Relaxed point defects in CaNi4Sn2 (I4/mcm)

Each is one defect in a periodic cell, named by the atoms that it adds and removes. Nearby atoms may have rearranged, and its site needn't be the most stable one. Unless it was free, the lattice is the bulk crystal's, which may come from another functional.

One interstitial C atom (CCa2Ni8Sn4), relaxed in r2SCAN with the lattice free:
15
Lattice="7.5261 -7.5264 0 15.3276 -7.2512 -0.0001 11.2892 -11.2896 3.9646" pbc="T T T"
Sn 10.113 -8.693 0.031
Sn 12.717 -6.089 0.031
Ni 17.939 -13.915 1.256
Ni 13.919 -12.413 1.316
Ni 16.437 -9.895 1.316
Ni 12.417 -8.393 1.257
C 15.178 -11.154 1.365
Ca 26.605 -18.543 1.977
Ca 22.842 -14.78 1.977
Ni 21.79 -17.766 2.681
Ni 17.806 -16.053 2.675
Ni 20.076 -13.782 2.675
Ni 16.092 -12.069 2.681
Sn 25.211 -21.188 3.809
Sn 20.197 -16.173 3.809
